Relaxed structures: R-3m TlBiS2(10-14) on R3m GeTe(11-20)

3 cells of TlBiS2(10-14) on 4 of GeTe(11-20), with [20-2-1] along [1-10-1]; the film is strained by +0.6% and −4.2% in the plane and +0.8% along its normal. The learned potential PET-MAD placed the film on the substrate, for up to three pairs of terminations. DFT then relaxed up to 6 Å on each side of the interface, with the rest of the substrate held and the rest of the film rigid, and the same atoms of each slab alone.

The interface (24 Bi, 44 Ge, 48 S, 44 Te and 24 Tl atoms), relaxed in r2SCAN+rVV10:
184
Lattice="8.639 0 0 0.562 12.0039 0 0 0 60.48" pbc="T T F"
Te 4.105 2.761 7.487
Te 8.424 2.761 7.487
Te 4.386 8.762 7.487
Te 8.705 8.762 7.487
Ge 4.02 0.068 7.756
Ge 8.339 0.068 7.756
Ge 4.301 6.07 7.756
Ge 8.62 6.07 7.756
Ge 2.08 2.937 9.367
Ge 6.399 2.937 9.367
Ge 2.361 8.939 9.367
Ge 6.68 8.939 9.367
Te 2.084 5.783 9.56
Te 6.403 5.783 9.56
Te 2.365 11.785 9.56
Te 6.684 11.785 9.56
Ge 4.233 0.078 11.832
Ge 8.552 0.078 11.832
Te 4.142 2.795 11.754
Te 8.461 2.795 11.754
Ge 4.514 6.08 11.832
Ge 8.833 6.08 11.832
Te 4.423 8.796 11.754
Te 8.742 8.796 11.754
Ge 2.281 2.988 13.817
Ge 6.601 2.988 13.817
Te 2.133 5.795 13.817
Te 6.453 5.795 13.817
Ge 2.562 8.99 13.817
Ge 6.882 8.99 13.817
Te 2.414 11.797 13.817
Te 6.734 11.797 13.817
Te 4.152 2.794 15.905
Te 8.472 2.794 15.905
Ge 4.582 5.989 15.905
Ge 8.901 5.989 15.905
Te 4.433 8.796 15.905
Te 8.753 8.796 15.905
Ge 4.863 11.991 15.905
Ge 9.182 11.991 15.905
Ge 2.281 2.988 17.994
Ge 6.601 2.988 17.994
Te 2.133 5.795 17.994
Te 6.453 5.795 17.994
Ge 2.562 8.99 17.994
Ge 6.882 8.99 17.994
Te 2.414 11.797 17.994
Te 6.734 11.797 17.994
Te 4.152 2.794 20.082
Te 8.472 2.794 20.082
Ge 4.582 5.989 20.082
Ge 8.901 5.989 20.082
Te 4.433 8.796 20.082
Te 8.753 8.796 20.082
Ge 4.863 11.991 20.082
Ge 9.182 11.991 20.082
Ge 2.281 2.988 22.171
Ge 6.601 2.988 22.171
Te 2.133 5.795 22.171
Te 6.453 5.795 22.171
Ge 2.562 8.99 22.171
Ge 6.882 8.99 22.171
Te 2.414 11.797 22.171
Te 6.734 11.797 22.171
Ge 4.246 0.022 24.245
Ge 8.554 0.068 24.171
Ge 4.515 6.05 24.159
Ge 8.821 6.076 24.166
Te 4.408 8.783 24.249
Te 4.12 2.795 24.265
Te 8.455 2.782 24.263
Te 8.732 8.788 24.255
Te 6.623 11.789 26.34
Te 2.068 5.794 26.444
Te 2.452 11.797 26.434
Ge 2.168 2.937 26.469
Te 6.439 5.762 26.46
Ge 2.434 8.978 26.462
Ge 6.649 8.983 26.459
Ge 6.433 2.868 26.555
Ge 4.072 0.057 28.234
Ge 4.315 6.091 28.244
Ge 8.636 6.127 28.293
Te 8.671 8.825 28.333
Te 4.15 2.754 28.401
Te 8.448 2.773 28.43
Te 4.408 8.755 28.388
Ge 0.014 0.017 28.551
S 1.942 11.894 30.436
Tl 4.21 5.957 31.398
Bi 8.642 9.855 31.498
Tl 4.329 10.093 31.518
Tl 3.898 1.855 31.605
Bi 8.333 2.073 31.565
S 1.761 3.991 31.557
Bi 8.662 5.967 31.583
S 1.911 7.856 31.563
S 6.319 0.06 31.653
S 6.421 3.946 31.737
S 6.577 8.082 31.731
S 8.815 10.017 34.202
S 8.419 1.945 34.331
S 8.55 5.97 34.268
Tl 2.106 0.045 34.494
Bi 6.359 0.031 34.452
Bi 6.508 4.014 34.481
Bi 6.683 8.037 34.465
Tl 2.206 4.037 34.556
S 4.696 6.095 34.608
Tl 2.37 8.002 34.553
S 4.491 2.087 34.709
S 4.859 10.083 34.698
S 6.473 0.035 37.36
S 6.66 4.037 37.36
S 6.848 8.038 37.36
Tl 0.292 2.079 37.527
Bi 4.612 2.075 37.523
Tl 0.48 6.081 37.527
Bi 4.8 6.076 37.523
Tl 0.667 10.082 37.527
Bi 4.987 10.078 37.523
S 2.562 0.114 37.681
S 2.75 4.115 37.681
S 2.937 8.116 37.681
S 4.667 2.036 40.368
S 4.854 6.037 40.368
S 5.042 10.039 40.368
Bi 2.619 0.074 40.532
Tl 6.938 0.079 40.535
Bi 2.806 4.076 40.532
Tl 7.125 4.08 40.535
Bi 2.993 8.077 40.532
Tl 7.313 8.081 40.535
S 0.756 2.114 40.689
S 0.944 6.116 40.689
S 1.131 10.117 40.689
S 2.673 0.035 43.377
S 2.861 4.037 43.377
S 3.048 8.038 43.377
Bi 0.812 2.075 43.54
Tl 5.132 2.079 43.544
Bi 1 6.076 43.54
Tl 5.319 6.081 43.544
Bi 1.187 10.078 43.54
Tl 5.506 10.082 43.544
S 7.402 0.114 43.698
S 7.589 4.115 43.698
S 7.776 8.116 43.698
S 0.867 2.036 46.385
S 1.054 6.037 46.385
S 1.242 10.039 46.385
Bi 7.458 0.074 46.549
Bi 7.645 4.076 46.549
Bi 7.833 8.077 46.549
Tl 3.138 0.079 46.552
Tl 3.325 4.08 46.552
Tl 3.513 8.081 46.552
S 5.596 2.114 46.706
S 5.783 6.116 46.706
S 5.97 10.117 46.706
S 7.596 0.056 49.478
Tl 1.398 2.118 49.522
S 7.784 4.057 49.478
Tl 1.585 6.12 49.522
S 7.971 8.058 49.478
Tl 1.772 10.121 49.522
Bi 5.796 2.116 49.667
Bi 5.984 6.118 49.667
Bi 6.171 10.119 49.667
S 3.664 0.158 49.837
S 3.852 4.159 49.837
S 4.039 8.16 49.837
Bi 3.564 0.14 52.435
S 5.753 2.111 52.352
Bi 3.751 4.142 52.435
S 5.94 6.113 52.352
Bi 3.938 8.143 52.435
S 6.128 10.114 52.352
S 1.827 2.226 52.51
S 2.014 6.228 52.51
S 2.201 10.229 52.51
Tl 7.947 0.111 52.963
Tl 8.134 4.113 52.963
Tl 8.322 8.114 52.963

The strained slab of R-3m TlBiS2(10-14) alone (24 Bi, 48 S and 24 Tl atoms), relaxed in r2SCAN+rVV10:
96
Lattice="8.639 0 0 0.562 12.0039 0 0 0 35.84" pbc="T T F"
Tl 4.308 6.02 7.227
Tl 4.496 10.024 7.233
Tl 4.118 2.018 7.28
S 1.777 3.907 7.501
S 1.968 7.905 7.507
S 2.151 11.906 7.507
S 6.304 0.013 7.646
Bi 8.492 2 7.564
S 6.488 4.015 7.647
Bi 8.68 6.002 7.563
S 6.672 8.016 7.646
Bi 8.867 10.002 7.566
S 8.37 1.963 10.172
S 8.556 5.964 10.171
S 8.743 9.963 10.173
Bi 6.264 0.011 10.327
Bi 6.45 4.016 10.327
Bi 6.633 8.015 10.324
Tl 2.011 0.012 10.485
S 4.444 2.069 10.503
Tl 2.203 4.018 10.481
S 4.631 6.07 10.502
Tl 2.391 8.018 10.481
S 4.819 10.075 10.502
S 6.457 0.021 13.273
S 6.644 4.022 13.273
S 6.832 8.023 13.273
Tl 0.276 2.064 13.44
Bi 4.596 2.06 13.437
Tl 0.464 6.066 13.44
Bi 4.783 6.061 13.437
Tl 0.651 10.067 13.44
Bi 4.971 10.063 13.437
S 2.546 0.099 13.594
S 2.734 4.1 13.594
S 2.921 8.101 13.594
S 4.651 2.021 16.282
S 4.838 6.022 16.282
S 5.025 10.024 16.282
Bi 2.602 0.059 16.445
Tl 6.922 0.064 16.449
Bi 2.79 4.061 16.445
Tl 7.109 4.065 16.449
Bi 2.977 8.062 16.445
Tl 7.296 8.066 16.449
S 0.74 2.099 16.603
S 0.927 6.101 16.603
S 1.115 10.102 16.603
S 2.657 0.021 19.29
S 2.844 4.022 19.29
S 3.032 8.023 19.29
Bi 0.796 2.06 19.454
Tl 5.115 2.064 19.457
Bi 0.983 6.061 19.454
Tl 5.303 6.066 19.457
Bi 1.171 10.062 19.454
Tl 5.49 10.067 19.457
S 7.386 0.099 19.611
S 7.573 4.1 19.611
S 7.76 8.101 19.611
S 0.851 2.021 22.299
S 1.038 6.022 22.299
S 1.226 10.024 22.299
Tl 3.122 0.064 22.466
Bi 7.442 0.059 22.462
Tl 3.309 4.065 22.466
Bi 7.629 4.061 22.462
Tl 3.497 8.066 22.466
Bi 7.816 8.062 22.462
S 5.579 2.099 22.62
S 5.767 6.101 22.62
S 5.954 10.102 22.62
S 7.58 0.041 25.391
Tl 1.382 2.103 25.435
S 7.768 4.042 25.391
Tl 1.569 6.104 25.435
S 7.955 8.043 25.391
Tl 1.756 10.106 25.435
Bi 5.78 2.101 25.58
Bi 5.967 6.103 25.58
Bi 6.155 10.104 25.58
S 3.648 0.143 25.751
S 3.836 4.144 25.751
S 4.023 8.145 25.751
Bi 3.548 0.125 28.348
S 5.737 2.096 28.265
Bi 3.735 4.127 28.348
S 5.924 6.098 28.265
Bi 3.922 8.128 28.348
S 6.111 10.099 28.265
S 1.81 2.211 28.423
S 1.998 6.213 28.423
S 2.185 10.214 28.423
Tl 7.931 0.097 28.876
Tl 8.118 4.098 28.876
Tl 8.306 8.099 28.876
